Relaxed point defects in TiGeSi10N16 (Pm)

Each is one defect in a periodic cell, named by the atoms that it adds and removes. Nearby atoms may have rearranged, and its site needn't be the most stable one. Unless it was free, the lattice is the bulk crystal's, which may come from another functional.

N in place of one Ge atom (Ge3N65Si40Ti4, charge -2, atomic moments summing to 0.7 μB), loosely relaxed in r2SCAN:
112
Lattice="3.8685 5.8805 -6.6223 3.8685 -5.8805 -6.6223 -11.6719 0 -6.6357" pbc="T T T"
N -4.281 -0.471 -16.934
N -4.017 -0.002 -15.64
N -1.032 0.023 -15.451
N 3.79 0.004 -15.428
Ti -5.561 2.963 -14.876
Ti -5.576 -2.933 -14.79
Ti -5.72 0.025 -14.77
Si 2.144 -0.046 -14.802
Si -2.506 -0.008 -14.565
Si -2.407 2.939 -14.463
Si -2.405 -2.966 -14.407
Si 5.166 0.012 -14.376
N -2.445 -1.445 -13.52
N -2.467 1.443 -13.541
N -5.189 -2.933 -12.957
N 2.337 -0.009 -13.046
N -5.189 2.964 -13.03
N -5.218 0.036 -12.949
Si -5.206 -1.458 -12.066
Si 2.349 -1.472 -12.102
Si -5.242 1.536 -12.059
Si 2.382 1.454 -12.096
Si -5.048 4.407 -12.08
Si -5.269 -4.431 -12.029
Si -2.243 -1.458 -11.783
Si -2.257 1.469 -11.793
Si -2.1 4.418 -11.792
Si -2.238 -4.423 -11.736
Si 5.356 -1.484 -11.655
Si 5.418 1.487 -11.613
N -1.336 2.905 -11.369
N -1.403 -2.93 -11.307
N -1.409 0.009 -11.315
N -6.693 -4.484 -11.206
N -6.696 -1.44 -11.233
N -6.748 1.575 -11.247
N -3.627 4.445 -11.124
N -3.814 -4.424 -11.038
N -3.81 -1.457 -11.037
N 0.962 -1.469 -11.044
N 3.728 -1.477 -11.047
N 6.155 -0.036 -10.978
N -3.829 1.51 -11.036
N 1.003 1.457 -11.025
N 3.764 1.462 -11.046
Ge -7.49 -3.023 -10.693
Ge -7.55 0.061 -10.669
N -5.943 4.212 -10.695
Si 0.154 0.002 -10.554
Ge -7.45 3.222 -10.582
Si 0.163 -2.94 -10.544
Si 0.184 2.928 -10.544
Si -4.352 4.368 -9.552
Si -4.077 -4.431 -9.335
Si -4.047 -1.48 -9.326
Si 3.446 -1.472 -9.332
Si -4.046 1.463 -9.31
Si 3.438 1.488 -9.339
N -7.641 -2.91 -8.859
N 2.633 2.966 -8.854
N -0.069 -2.957 -8.808
N -4.844 -2.944 -8.835
N 2.653 -2.947 -8.835
N -7.643 0.014 -8.84
N -4.849 -0.011 -8.845
N -0.073 -0.007 -8.825
N 2.648 0.006 -8.842
N -7.664 2.938 -8.788
N -0.095 2.956 -8.824
N -4.818 2.87 -8.712
N -2.488 -4.418 -8.607
N -2.472 -1.477 -8.59
N 4.984 -1.483 -8.599
N -2.46 1.453 -8.617
N 4.972 1.521 -8.608
N -2.562 4.406 -8.649
Ti -9.435 0.008 -8.195
Si -1.728 2.977 -8.178
Si -1.674 -2.96 -8.145
Si -1.663 -0.002 -8.145
Si -6.264 -0.002 -7.82
Si 1.295 0.007 -7.764
Si 1.279 2.964 -7.766
Si 1.309 -2.952 -7.744
N -6.18 -1.475 -6.893
N 1.384 -4.424 -6.76
N 1.346 -1.468 -6.809
N -6.251 1.446 -6.84
N 1.343 1.488 -6.82
N 1.348 4.435 -6.789
N -1.517 -2.949 -6.407
N -9.066 -0.013 -6.362
N -1.513 0.002 -6.407
N -1.531 2.945 -6.426
Si -1.492 -1.473 -5.468
Si -1.478 1.485 -5.471
Si 1.513 -1.456 -5.059
Si 1.548 1.507 -5.073
N -5.186 0.023 -4.7
N 2.329 -2.913 -4.561
N 2.329 0.021 -4.618
N 2.384 2.984 -4.614
N -2.877 -1.472 -4.413
N -0.112 -1.462 -4.429
N -2.857 1.486 -4.402
N -0.085 1.496 -4.433
Si -3.665 0.012 -3.903
Si -0.396 -1.455 -2.715
Si -0.38 1.478 -2.715
N -1.213 0.014 -2.224
N 1.164 -1.448 -2.032
N 1.177 1.477 -2.019

Ti in place of one N atom (Ge4N63Si40Ti5, charge +1, atomic moments summing to 3.3 μB), loosely relaxed in r2SCAN:
112
Lattice="3.8685 5.8805 -6.6223 3.8685 -5.8805 -6.6223 -11.6719 0 -6.6357" pbc="T T T"
Ge -3.623 0.011 -17.295
N -3.719 0.01 -15.482
N -0.969 0.012 -15.468
N 3.808 0.022 -15.414
Ti -5.587 0.252 -15.154
Ti -5.571 -2.86 -14.857
Ti -5.585 2.825 -14.921
Si 2.205 0.017 -14.751
Si -2.393 -2.93 -14.437
Si -2.371 0.012 -14.436
Si 5.189 0.02 -14.372
Si -2.39 2.957 -14.434
N -2.369 -1.458 -13.481
N -2.363 1.484 -13.485
Ti -7.569 -0.454 -13.382
N -5.349 0.002 -13.095
N -5.159 -2.935 -13.01
N 2.343 0.019 -13.013
N -5.195 2.936 -13.04
Si -5.151 -1.447 -12.155
Si -5.199 1.468 -12.161
Si -5.158 -4.399 -12.102
Si 2.35 -1.455 -12.089
Si 2.363 1.485 -12.057
Si -5.168 4.391 -12.12
Si -2.212 -4.395 -11.728
Si -2.223 -1.458 -11.744
Si 5.357 -1.443 -11.667
Si -2.235 1.484 -11.746
Si 5.352 1.487 -11.662
Si -2.218 4.419 -11.728
N -6.777 -1.426 -11.432
N -6.744 1.465 -11.351
N -6.684 -4.381 -11.308
N -1.401 -2.918 -11.26
N -1.413 0.013 -11.28
N -1.409 2.944 -11.261
N -6.687 4.408 -11.308
N -3.831 -1.437 -11.059
N 6.171 0.026 -11.081
N -3.845 1.455 -11.078
N -3.805 -4.391 -11.037
N 3.739 -1.453 -11.045
N 0.983 -1.449 -11.006
N 0.971 1.482 -11.017
N 3.751 1.483 -11.011
N -3.814 4.403 -11.047
Ge -7.551 -2.926 -10.678
Ge -7.553 2.956 -10.679
Ge -7.53 0.029 -10.557
Si 0.168 -2.924 -10.516
Si 0.153 0.019 -10.542
Si 0.163 2.952 -10.523
Si 3.438 -1.469 -9.357
Si -4.062 1.483 -9.354
Si -4.039 -4.397 -9.326
Si -4.055 -1.456 -9.335
Si 3.633 1.514 -9.254
Si -4.042 4.421 -9.334
N -7.627 -2.884 -8.862
N -4.863 -2.926 -8.863
N -4.88 0.012 -8.871
N -7.634 2.932 -8.86
N -4.864 2.953 -8.863
N -0.069 -2.915 -8.786
N 2.66 -2.941 -8.839
N -7.643 0.014 -8.781
N -0.084 0.016 -8.812
N -0.062 2.961 -8.796
N 2.707 2.957 -8.794
N 2.727 0.031 -8.709
N -10.46 1.508 -8.67
N -2.476 -4.393 -8.583
N -2.491 -1.457 -8.592
N -2.491 1.487 -8.61
N -2.475 4.426 -8.59
N 4.924 -1.383 -8.507
Ti -9.471 -0.019 -8.182
Si -1.671 -2.925 -8.125
Si -1.687 0.018 -8.141
Si -1.668 2.954 -8.139
Si 1.314 -2.937 -7.753
Si -6.243 0.014 -7.776
Si 1.263 0.045 -7.758
Si 1.321 2.974 -7.755
N 1.377 -4.396 -6.781
N -6.21 -1.461 -6.845
N 1.44 -1.443 -6.799
N -6.213 1.489 -6.844
N 1.339 1.505 -6.798
N 1.372 4.443 -6.782
N -1.519 -2.926 -6.389
N -1.526 0.016 -6.406
N -1.534 2.952 -6.4
N -9.042 0.003 -6.349
Si -1.521 -1.453 -5.458
Si -1.51 1.484 -5.455
Si 1.49 1.501 -5.06
Si 1.482 -1.457 -5.036
N 2.394 0.019 -4.69
N 2.309 -2.928 -4.556
N -5.27 0.012 -4.638
N 2.302 2.97 -4.551
N -2.897 -1.458 -4.398
N -0.127 -1.441 -4.429
N -2.895 1.486 -4.398
N -0.113 1.475 -4.418
Si -3.701 0.015 -3.896
Si -0.383 -1.455 -2.705
Si -0.376 1.479 -2.703
N -1.177 0.017 -2.19
N 1.204 -1.486 -2.086

Ti in place of one N atom (Ge4N63Si40Ti5, charge +3, atomic moments summing to 1.7 μB), loosely relaxed in r2SCAN:
112
Lattice="3.8685 5.8805 -6.6223 3.8685 -5.8805 -6.6223 -11.6719 0 -6.6357" pbc="T T T"
Ge -3.599 0.007 -17.337
N -3.715 -0.079 -15.503
N -0.978 -0.001 -15.49
N -3.847 2.871 -15.489
N 3.804 0.023 -15.403
Ti -5.537 0.172 -15.259
N -6.717 -1.331 -15.095
Ti -5.533 -2.859 -14.885
Ti -5.675 2.928 -14.913
Si 2.2 0.014 -14.74
Si -2.373 -2.965 -14.449
Si -2.348 -0.025 -14.434
Si 5.175 0.037 -14.357
Si -2.414 2.924 -14.445
N -2.377 -1.489 -13.493
N -2.394 1.453 -13.5
Ti -7.496 -0.173 -13.36
N -5.337 0.016 -13.166
N -5.22 2.945 -13.075
N -5.146 -2.936 -13.041
N 2.353 0.016 -12.997
Si -5.144 -1.454 -12.18
Si -5.168 1.472 -12.182
Si -5.141 -4.389 -12.106
Si 2.348 -1.458 -12.071
Si 2.354 1.482 -12.053
Si -5.153 4.403 -12.125
Si -2.218 -1.478 -11.75
Si -2.224 1.466 -11.754
Si -2.202 -4.413 -11.732
Si 5.351 -1.434 -11.651
Si 5.349 1.504 -11.657
Si -2.208 4.398 -11.736
N -6.787 -1.413 -11.479
N -6.79 1.422 -11.481
N -6.676 -4.369 -11.311
N -1.399 -2.933 -11.264
N -1.409 -0.003 -11.291
N -1.401 2.924 -11.27
N -6.685 4.392 -11.337
N -3.839 -1.438 -11.078
N -3.848 1.449 -11.092
N -3.809 4.387 -11.059
N -3.799 -4.395 -11.043
N 0.99 -1.455 -10.984
N 3.745 -1.434 -11.009
N 6.166 0.041 -11.028
N 0.986 1.474 -10.987
N 3.756 1.487 -10.986
Ge -7.568 -2.917 -10.71
Ge -7.55 2.932 -10.719
Ge -7.536 0.016 -10.556
Si 0.166 -2.932 -10.506
Si 0.153 0.009 -10.536
Si 0.164 2.945 -10.512
Si -4.05 1.474 -9.354
Si -4.044 -4.403 -9.331
Si -4.062 -1.467 -9.346
Si 3.446 -1.46 -9.326
Si 3.555 1.55 -9.271
Si -4.032 4.408 -9.339
N -4.903 -2.935 -8.892
N -4.882 0.005 -8.888
N -7.607 2.843 -8.898
N -4.857 2.94 -8.88
N -0.072 -2.92 -8.776
N 2.671 -2.913 -8.804
N -7.63 -0.073 -8.785
N -0.079 0.016 -8.805
N -0.052 2.962 -8.782
N -10.454 1.547 -8.68
N 2.738 2.991 -8.745
N -2.491 -4.397 -8.569
N -2.502 -1.466 -8.593
N 2.776 0.062 -8.624
N -2.485 1.482 -8.61
N -2.475 4.422 -8.585
Ti -9.442 0.048 -8.185
Si -1.677 -2.931 -8.117
Si -1.691 0.009 -8.135
Si -1.665 2.952 -8.127
Si -6.221 -0.014 -7.774
Si 1.301 -2.923 -7.738
Si 1.238 0.057 -7.726
Si 1.311 2.992 -7.723
N -6.233 -1.495 -6.859
N -6.212 1.462 -6.853
N 1.376 -4.384 -6.762
N 1.419 -1.43 -6.787
N 1.353 1.518 -6.774
N 1.377 4.462 -6.758
N -1.515 -2.93 -6.377
N -9.04 0.012 -6.357
N -1.525 0.013 -6.4
N -1.523 2.952 -6.386
Si -1.528 -1.454 -5.452
Si -1.522 1.481 -5.447
Si 1.472 -1.44 -5.037
Si 1.475 1.516 -5.036
N 2.391 0.034 -4.682
N -5.265 -0.009 -4.648
N 2.286 -2.913 -4.532
N 2.295 2.985 -4.522
N -2.888 -1.465 -4.374
N -0.128 -1.432 -4.415
N -2.894 1.479 -4.38
N -0.123 1.485 -4.403
Si -3.703 0.007 -3.887
Si -0.397 -1.407 -2.707
Si -0.388 1.505 -2.693
N -1.172 0.043 -2.161
N 1.218 -1.419 -2.094

Ti in place of one N atom (Ge4N63Si40Ti5, charge +5), loosely relaxed in r2SCAN:
112
Lattice="3.8685 5.8805 -6.6223 3.8685 -5.8805 -6.6223 -11.6719 0 -6.6357" pbc="T T T"
Ge -3.636 0.003 -17.195
N -1.05 0.008 -15.557
N -3.753 -2.801 -15.527
N 3.725 0 -15.436
N -3.767 0.111 -15.426
N -6.589 -1.545 -15.304
Ti -5.545 -3.011 -14.898
Si 2.086 0.004 -14.865
Ti -5.609 2.928 -14.853
Ti -5.577 -0.038 -14.816
Si -2.377 -2.898 -14.454
Si -2.397 2.979 -14.451
Si -2.362 0.035 -14.405
Si 4.43 -0.016 -13.912
N -2.337 -1.444 -13.489
N -2.346 1.515 -13.492
N -5.142 -2.932 -13.073
N 2.649 -0.006 -13.101
N -5.14 2.921 -13.052
N -5.149 -0.004 -12.997
Si -5.144 -4.411 -12.21
Si -5.135 4.407 -12.204
Si -5.121 -1.482 -12.127
Si 2.392 -1.51 -12.05
Si -5.115 1.469 -12.119
Si 2.391 1.504 -12.054
Si -2.209 -4.387 -11.76
Si -2.208 4.43 -11.761
Si -2.191 -1.453 -11.747
Si -2.189 1.494 -11.748
Si 5.375 -1.514 -11.603
Si 5.372 1.47 -11.606
N -6.799 4.476 -11.561
N -6.792 -4.463 -11.536
N -1.388 -2.935 -11.272
N -6.662 -1.499 -11.341
N -1.384 0.019 -11.281
N 6.277 -0.02 -11.288
N -6.66 1.507 -11.35
N -1.384 2.974 -11.278
N -3.841 -4.436 -11.107
N -3.786 -1.485 -11.061
N -3.78 1.494 -11.057
N -3.836 4.451 -11.102
N 0.991 -1.454 -11.047
N 3.764 -1.485 -11.003
N 3.761 1.449 -11.006
N 0.99 1.462 -11.047
Ge -7.54 -2.95 -10.725
Ge -7.422 0.008 -10.734
Ge -7.527 2.961 -10.727
Si 0.172 -2.931 -10.519
Si 0.17 0.005 -10.522
Si 0.172 2.943 -10.516
Si -4.104 -4.394 -9.381
Si -4.04 -1.466 -9.354
Si -4.033 1.48 -9.351
Si -4.096 4.412 -9.377
Si 3.473 -1.492 -9.291
Si 3.456 1.429 -9.298
N -4.913 -2.924 -8.924
N -7.683 -2.834 -8.889
N -4.837 0.009 -8.888
N -7.541 0.137 -8.882
N -4.889 2.942 -8.917
N -0.084 -2.954 -8.788
N 2.648 -2.954 -8.787
N -0.066 -0.004 -8.795
N 2.685 -0.033 -8.774
N -0.09 2.947 -8.787
N 2.625 2.889 -8.801
Ti -9.35 -0.082 -8.72
N 5.059 1.446 -8.66
N -2.559 -4.393 -8.581
N -2.495 -1.47 -8.576
N -2.491 1.471 -8.573
N -2.554 4.401 -8.579
Si -1.692 -2.929 -8.132
Si -1.674 0 -8.131
Si -1.695 2.933 -8.129
Si -6.174 0.042 -7.808
Si 1.274 -2.954 -7.73
Si 1.293 -0.022 -7.735
Si 1.265 2.909 -7.728
N -6.248 -1.431 -6.881
Ti -11.328 -0.051 -6.875
N -6.232 1.507 -6.878
N 1.36 -1.483 -6.755
N 1.364 1.44 -6.755
N 1.36 4.408 -6.751
N 1.357 -4.447 -6.75
N -9.215 -0.011 -6.588
N -1.496 -2.935 -6.388
N -1.51 -0.004 -6.385
N -1.496 2.931 -6.387
Si -1.507 -1.463 -5.45
Si -1.509 1.458 -5.453
Si 1.486 -1.492 -5.034
Si 1.492 1.446 -5.032
N -5.264 0.019 -4.659
N 2.3 -2.938 -4.509
N 2.311 2.893 -4.506
N -0.114 -1.478 -4.362
N 2.305 -0.027 -4.368
N -0.114 1.444 -4.374
N -2.844 -1.457 -4.327
N -2.851 1.467 -4.339
Si -3.699 0.008 -3.905
Si -0.514 -1.513 -2.695
Si -0.472 1.463 -2.7
N 0.984 1.294 -1.728
N 0.909 -1.403 -1.639

Ti in place of one N atom (Ge4N63Si40Ti5, charge -1), loosely relaxed in r2SCAN:
112
Lattice="3.8685 5.8805 -6.6223 3.8685 -5.8805 -6.6223 -11.6719 0 -6.6357" pbc="T T T"
Ge -3.664 0 -17.276
N -3.758 0.003 -15.47
N -0.994 0 -15.485
N 3.77 0.001 -15.454
N -6.612 -1.486 -15.282
N -6.612 1.485 -15.284
Ti -5.604 -3.044 -14.839
Ti -5.579 0 -14.849
Si 2.184 0 -14.756
Ti -5.605 3.043 -14.839
Si -2.394 -2.939 -14.45
Si -2.392 0.001 -14.433
Si 5.158 0 -14.436
Si -2.394 2.941 -14.45
N -2.335 -1.47 -13.479
N -2.335 1.472 -13.479
N -5.126 -2.942 -12.998
N -5.141 -0.001 -12.994
N 2.334 -0.001 -13.024
N -5.127 2.94 -12.998
Si -5.166 -4.418 -12.134
Si -5.156 -1.477 -12.121
Si 2.362 -1.467 -12.07
Si -5.156 1.475 -12.121
Si 2.362 1.465 -12.07
Si -5.166 4.416 -12.134
Si -2.22 -4.407 -11.75
Si -2.212 -1.472 -11.742
Si 5.348 -1.485 -11.659
Si -2.212 1.472 -11.742
Si 5.348 1.485 -11.659
Si -2.22 4.407 -11.75
N -6.697 -4.417 -11.33
N -1.396 -2.944 -11.266
N -6.689 -1.482 -11.343
N -1.402 0 -11.261
N 6.213 0 -11.256
N -6.69 1.481 -11.343
N -1.396 2.945 -11.266
N -6.697 4.416 -11.329
N -3.81 -4.421 -11.053
N -3.81 4.419 -11.053
N -3.8 -1.475 -11.044
N 0.96 -1.467 -11.038
N 3.741 -1.449 -11.028
N 3.741 1.447 -11.029
N -3.8 1.472 -11.044
N 0.96 1.466 -11.038
Ge -7.531 -2.94 -10.662
Ge -7.503 0 -10.707
Ge -7.531 2.94 -10.662
Si 0.171 -2.936 -10.51
Si 0.168 0 -10.523
Si 0.171 2.936 -10.51
Si -4.052 -4.412 -9.343
Si -4.028 -1.474 -9.335
Si 3.486 -1.442 -9.311
Si 3.486 1.441 -9.312
Si -4.029 1.473 -9.335
Si -4.052 4.411 -9.343
N -7.608 -2.946 -8.861
N -4.843 -2.939 -8.856
N 2.596 -2.83 -8.872
N -7.511 0.003 -8.904
N 2.596 2.829 -8.872
N -4.843 2.939 -8.856
N -7.608 2.952 -8.862
N -0.082 -2.941 -8.789
N -4.799 0 -8.837
N -0.06 0.001 -8.794
N 2.673 0 -8.806
N -0.082 2.943 -8.789
N -2.49 -4.412 -8.592
N -2.467 -1.472 -8.587
N -2.467 1.472 -8.587
N -2.49 4.412 -8.592
Ti -9.321 -0.001 -8.326
Si -1.674 -2.947 -8.129
Si -1.659 0 -8.133
Si -1.674 2.946 -8.129
Si -6.208 0.001 -7.818
Si 1.302 -2.914 -7.741
Si 1.32 0 -7.739
Si 1.302 2.915 -7.741
N -6.196 -1.47 -6.863
N -6.196 1.473 -6.863
N 1.323 -4.373 -6.765
N 1.35 -1.451 -6.768
N 1.35 1.452 -6.767
N 1.324 4.374 -6.764
N -1.544 -2.947 -6.396
N -9.021 -0.001 -6.415
N -1.533 -0.001 -6.394
N -1.544 2.944 -6.395
Si -1.505 -1.477 -5.457
Si -1.505 1.474 -5.457
Si 1.481 -1.474 -5.025
Si 1.48 1.472 -5.025
N -5.271 0 -4.667
N 2.314 -2.93 -4.535
N 2.29 -0.001 -4.463
N 2.312 2.929 -4.534
N -2.889 -1.467 -4.393
N -0.133 -1.513 -4.414
N -2.889 1.466 -4.393
N -0.133 1.509 -4.413
Si -3.715 0 -3.924
Si -0.525 -1.524 -2.704
Si -0.524 1.523 -2.704
N 0.933 -1.469 -1.721
N 0.935 1.469 -1.723
Ti -0.253 -0.001 -0.94

Ti in place of one N atom (Ge4N63Si40Ti5, charge -3), loosely relaxed in r2SCAN:
112
Lattice="3.8685 5.8805 -6.6223 3.8685 -5.8805 -6.6223 -11.6719 0 -6.6357" pbc="T T T"
Ge -3.622 0.004 -17.3
N -3.593 -0.032 -15.503
N -0.906 0.002 -15.452
N 3.787 0.006 -15.403
Ti -5.668 2.624 -15.2
Ti -5.473 0.097 -15.083
Ti -5.602 -2.828 -14.853
Si 2.188 0.002 -14.745
Si -2.403 -2.935 -14.441
Si -2.324 0 -14.434
Si -2.38 2.937 -14.437
Si 5.177 0.023 -14.349
Ti -7.115 1.428 -13.605
N -2.295 -1.471 -13.467
N -2.285 1.467 -13.461
N -5.241 2.884 -13.065
N -5.142 -2.941 -12.986
N -5.224 0.021 -13.033
N 2.311 0.007 -13.009
Si -5.199 -1.449 -12.162
Si -5.202 4.354 -12.201
Si -5.168 -4.421 -12.143
Si 2.345 -1.466 -12.07
Si -5.108 1.471 -12.148
Si 2.366 1.475 -12.039
Si -2.225 -4.41 -11.74
Si -2.228 -1.47 -11.734
Si 5.347 -1.483 -11.663
Si -2.2 1.472 -11.731
Si -2.231 4.407 -11.742
Si 5.371 1.459 -11.556
N -6.684 -4.404 -11.337
N -6.686 -1.474 -11.289
N -6.688 1.471 -11.306
N -1.4 2.947 -11.252
N -6.688 4.397 -11.327
N -1.409 -2.94 -11.245
N -1.402 -0.005 -11.246
N 6.207 -0.049 -11.181
N -3.819 -1.453 -11.06
N -3.827 4.378 -11.079
N -3.807 -4.415 -11.047
N 0.955 -1.469 -11.017
N 3.721 -1.474 -11.046
N -3.785 1.464 -11.036
N 0.947 1.471 -11.028
N 3.733 1.477 -10.998
Ge -7.536 -0.005 -10.658
Ge -7.504 -2.952 -10.62
Ge -7.529 2.946 -10.648
Si 0.157 -2.938 -10.498
Si 0.162 0.005 -10.505
Si 0.168 2.945 -10.501
Si -4.058 -1.468 -9.354
Si -4.048 4.405 -9.37
Si -4.027 -4.406 -9.341
Si 3.436 -1.455 -9.313
Si -4.065 1.467 -9.338
Si 3.587 1.52 -9.208
N -7.632 0.007 -8.852
N -4.864 -0.002 -8.857
N -7.615 2.934 -8.85
N -4.854 2.942 -8.859
N 2.516 3.009 -8.933
N 2.623 -2.951 -8.839
N -7.571 -2.92 -8.829
N -4.818 -2.943 -8.839
N -0.078 -2.934 -8.773
N -0.093 0.01 -8.782
N 2.619 0.007 -8.831
N -0.123 2.932 -8.786
N -2.466 -4.402 -8.587
N -2.49 -1.464 -8.587
N 4.937 -1.429 -8.624
N -10.487 1.48 -8.641
N -2.509 1.467 -8.572
N -2.488 4.41 -8.595
Ti -9.497 -0.09 -8.26
Si -1.677 -2.932 -8.118
Si -1.689 0.005 -8.126
Si -1.705 2.938 -8.125
Si -6.287 -0.004 -7.821
Si 1.278 2.969 -7.772
Si 1.311 -2.948 -7.72
Si 1.304 -0.001 -7.749
N -6.183 -1.468 -6.851
N -6.198 1.472 -6.854
N 1.331 -1.467 -6.776
N 1.375 1.488 -6.797
N 1.317 4.42 -6.788
N 1.35 -4.405 -6.736
N -1.555 -2.936 -6.383
N -9.02 -0.015 -6.383
N -1.555 0.01 -6.392
N -1.567 2.941 -6.39
Si -1.524 -1.462 -5.445
Si -1.522 1.475 -5.436
Si 1.473 -1.46 -5.024
Si 1.484 1.475 -5.035
N -5.285 0.001 -4.626
N 2.307 0.008 -4.563
N 2.319 2.935 -4.579
N 2.311 -2.915 -4.512
N -2.927 -1.457 -4.415
N -0.151 -1.441 -4.421
N -2.921 1.473 -4.401
N -0.136 1.481 -4.41
Si -3.717 0.004 -3.885
Si -0.429 -1.456 -2.687
Si -0.373 1.483 -2.668
N -1.237 0.035 -2.209
N 1.091 -1.536 -2.003

Ti in place of one N atom (Ge4N63Si40Ti5, charge +2, atomic moments summing to 2.5 μB), loosely relaxed in r2SCAN:
112
Lattice="3.8685 5.8805 -6.6223 3.8685 -5.8805 -6.6223 -11.6719 0 -6.6357" pbc="T T T"
Ge -3.6 0.006 -17.333
N -3.709 -0.002 -15.511
N -0.968 0.01 -15.485
N 3.805 0.021 -15.403
Ti -5.565 0.206 -15.252
Ti -5.561 -2.864 -14.876
Ti -5.584 2.854 -14.896
Si 2.202 0.016 -14.739
Si -2.386 -2.939 -14.453
Si -2.358 0.006 -14.447
Si 5.18 0.023 -14.359
Si -2.389 2.951 -14.447
N -2.375 -1.464 -13.499
N -2.373 1.478 -13.499
Ti -7.512 -0.26 -13.363
N -5.337 0.002 -13.146
N -5.145 -2.938 -13.036
N 2.345 0.016 -12.999
N -5.182 2.94 -13.049
Si -5.142 -1.452 -12.179
Si -5.177 1.461 -12.183
Si -5.141 -4.396 -12.114
Si 2.349 -1.456 -12.07
Si -5.152 4.398 -12.124
Si 2.354 1.484 -12.05
Si -2.218 -1.463 -11.757
Si -2.227 1.48 -11.757
Si -2.202 -4.398 -11.736
Si 5.347 -1.444 -11.653
Si 5.343 1.49 -11.653
Si -2.207 4.415 -11.735
N -6.778 -1.415 -11.466
N -6.79 1.431 -11.466
N -6.677 -4.375 -11.331
N -1.398 -2.919 -11.267
N -1.41 0.009 -11.291
N -1.405 2.938 -11.266
N -6.685 4.393 -11.34
N -3.832 -1.436 -11.077
N -3.846 1.449 -11.09
N -3.805 4.4 -11.054
N -3.796 -4.39 -11.047
N 0.986 -1.45 -10.986
N 3.739 -1.447 -11.011
N 6.168 0.027 -11.043
N 0.974 1.479 -10.998
N 3.747 1.48 -10.994
Ge -7.551 -2.92 -10.709
Ge -7.555 2.938 -10.715
Ge -7.533 0.018 -10.556
Si 0.165 -2.925 -10.506
Si 0.149 0.016 -10.535
Si 0.162 2.95 -10.512
Si -4.055 1.481 -9.358
Si -4.035 -4.398 -9.335
Si -4.055 -1.459 -9.349
Si 3.434 -1.463 -9.321
Si 3.603 1.52 -9.251
Si -4.034 4.418 -9.339
N -7.647 -2.912 -8.879
N -4.874 -2.928 -8.886
N -4.883 0.011 -8.89
N -7.624 2.9 -8.892
N -4.864 2.95 -8.883
N -0.074 -2.918 -8.777
N 2.662 -2.933 -8.811
N -7.637 -0.008 -8.784
N -0.089 0.016 -8.805
N -0.062 2.96 -8.784
N 2.718 2.961 -8.761
N 2.737 0.045 -8.657
N -10.458 1.519 -8.674
N -2.482 -4.394 -8.575
N -2.499 -1.459 -8.591
N -2.493 1.486 -8.605
N -2.477 4.424 -8.583
N 4.916 -1.35 -8.436
Ti -9.464 -0.003 -8.191
Si -1.677 -2.926 -8.116
Si -1.694 0.015 -8.133
Si -1.669 2.954 -8.126
Si -6.229 0.008 -7.78
Si 1.301 -2.935 -7.738
Si 1.24 0.045 -7.734
Si 1.313 2.976 -7.735
N -6.212 -1.47 -6.856
N -6.209 1.485 -6.855
N 1.37 -4.397 -6.765
N 1.414 -1.443 -6.785
N 1.332 1.505 -6.778
N 1.367 4.446 -6.762
N -1.521 -2.926 -6.378
N -9.033 0.004 -6.361
N -1.529 0.014 -6.397
N -1.532 2.953 -6.385
Si -1.525 -1.454 -5.446
Si -1.519 1.482 -5.444
Si 1.472 -1.457 -5.03
Si 1.475 1.502 -5.042
N 2.389 0.019 -4.683
N -5.264 0.008 -4.646
N 2.3 -2.929 -4.538
N 2.29 2.972 -4.529
N -2.895 -1.46 -4.379
N -0.13 -1.441 -4.41
N -2.896 1.485 -4.382
N -0.124 1.475 -4.402
Si -3.703 0.013 -3.886
Si -0.388 -1.447 -2.691
Si -0.388 1.485 -2.69
N -1.172 0.02 -2.164
N 1.213 -1.49 -2.075
